Relaxed structures from a DFT study of Zn on In's site in InAl7N8 (Cm)

They can include metastable forms and reference structures, such as a clean host or a free molecule. Learned potentials proposed many of the starting structures, and made any amorphous part.

A periodic cell (Al28In3N32Zn, charge -1), relaxed in DD-RSH-CAM:
64
Lattice="-5.0701 6.3149 5.4776 5.0701 6.3149 -5.4776 -5.1002 6.3149 -5.4806" pbc="T T T"
Al -0.041 11.052 -8.24
N -0.725 9.483 -7.442
Al -2.619 9.479 -7.314
Al -2.514 12.629 -7.309
N -0.595 12.63 -7.28
Al -2.618 15.781 -7.313
Zn -5.08 6.315 -5.48
N -3.038 6.315 -5.479
N 1.891 6.316 -5.455
N -3.159 9.48 -5.457
In -0.004 9.472 -5.48
N 2.109 9.464 -5.471
In -5.089 12.63 -5.486
N -2.977 12.629 -5.472
N -3.158 15.779 -5.455
Al -0.053 6.315 -5.442
Al -5.12 9.429 -5.44
Al -0.032 12.63 -5.427
Al -5.12 15.831 -5.44
N -0.689 7.786 -4.471
N -5.727 7.949 -4.501
Al -2.587 7.865 -4.543
Al 2.581 7.872 -4.539
N -5.746 10.931 -4.476
Al -2.542 11.053 -4.518
N -0.661 11.16 -4.452
Al -2.543 14.206 -4.518
N -5.746 14.329 -4.476
N -5.728 17.31 -4.502
Al -5.11 7.892 -2.763
N -3.19 4.719 -2.711
Al -0.024 4.753 -2.734
N 1.899 4.759 -2.724
N -3.189 7.91 -2.711
Al -0.023 7.877 -2.734
N 1.9 7.871 -2.722
Al -5.108 11.031 -2.726
N -3.185 11.038 -2.709
Al -0.023 11.094 -2.685
Al -5.108 14.228 -2.726
N -3.186 14.223 -2.709
N -0.715 6.315 -1.959
N -5.795 9.461 -1.964
N -0.691 12.63 -1.891
Al -2.5 3.161 -1.828
N -0.581 3.162 -1.818
Al -2.61 6.314 -1.831
Al -2.501 9.469 -1.828
N -0.581 9.467 -1.818
Al -7.624 12.63 -1.801
N -5.681 12.63 -1.823
Al -2.563 12.63 -1.805
N -3.141 6.314 0.032
In -5.073 9.472 -0.002
N -2.96 9.481 0.006
Al -7.658 11.081 0.935
Al -2.49 11.074 0.936
Al -2.527 4.723 0.96
N -5.732 7.785 1.025
Al -2.527 7.907 0.959
N -5.76 11.158 1.006
N -3.17 4.747 2.763
Al -5.093 7.851 2.793
N -3.17 7.883 2.762

A periodic cell (Al28In3N32Zn, net moment 1 μB), relaxed in DD-RSH-CAM:
64
Lattice="-5.0701 6.3149 5.4776 5.0701 6.3149 -5.4776 -5.1002 6.3149 -5.4806" pbc="T T T"
Al -0.04 11.05 -8.225
N -0.728 9.483 -7.441
Al -2.619 9.483 -7.315
Al -2.518 12.63 -7.305
N -0.598 12.63 -7.287
Al -2.619 15.778 -7.315
N -2.966 6.315 -5.466
N 1.91 6.315 -5.45
Zn 4.9 6.315 -5.475
N -3.163 9.486 -5.455
In -0.006 9.476 -5.483
N 2.108 9.461 -5.466
In -5.092 12.63 -5.484
N -2.982 12.63 -5.473
N -3.163 15.774 -5.455
Al -0.036 6.315 -5.445
Al -5.12 9.447 -5.445
Al -0.034 12.63 -5.432
Al -5.12 15.814 -5.446
N -0.705 7.781 -4.483
Al -2.588 7.939 -4.499
Al 2.573 7.885 -4.531
N -5.706 7.952 -4.502
N -5.749 10.933 -4.474
Al -2.541 11.064 -4.52
N -0.661 11.161 -4.453
Al -2.541 14.197 -4.52
N -5.749 14.327 -4.474
N -5.706 17.308 -4.502
N -3.19 4.712 -2.702
Al -0.028 4.757 -2.733
N 1.898 4.759 -2.729
Al -5.109 7.895 -2.747
N -3.19 7.918 -2.702
Al -0.028 7.874 -2.733
N 1.898 7.872 -2.728
Al -5.108 11.027 -2.728
N -3.185 11.042 -2.71
Al -0.022 11.085 -2.694
Al -5.108 14.233 -2.728
N -3.185 14.219 -2.709
N -0.716 6.315 -1.961
N -5.799 9.463 -1.964
Al -7.615 12.63 -1.876
N -0.676 12.63 -1.892
Al -2.501 3.151 -1.819
N -0.582 3.164 -1.82
Al -2.606 6.315 -1.826
Al -2.501 9.48 -1.819
N -0.582 9.467 -1.82
N -5.697 12.63 -1.814
Al -2.575 12.63 -1.815
N -3.144 6.315 0.03
In -5.076 9.47 -0.005
N -2.962 9.484 0.011
Al -2.497 11.061 0.946
Al -2.528 4.725 0.952
N -5.731 7.785 1.024
Al -2.528 7.906 0.952
Al -7.658 11.007 0.978
N -5.776 11.165 0.995
N -3.171 4.747 2.76
Al -5.092 7.861 2.784
N -3.171 7.884 2.76
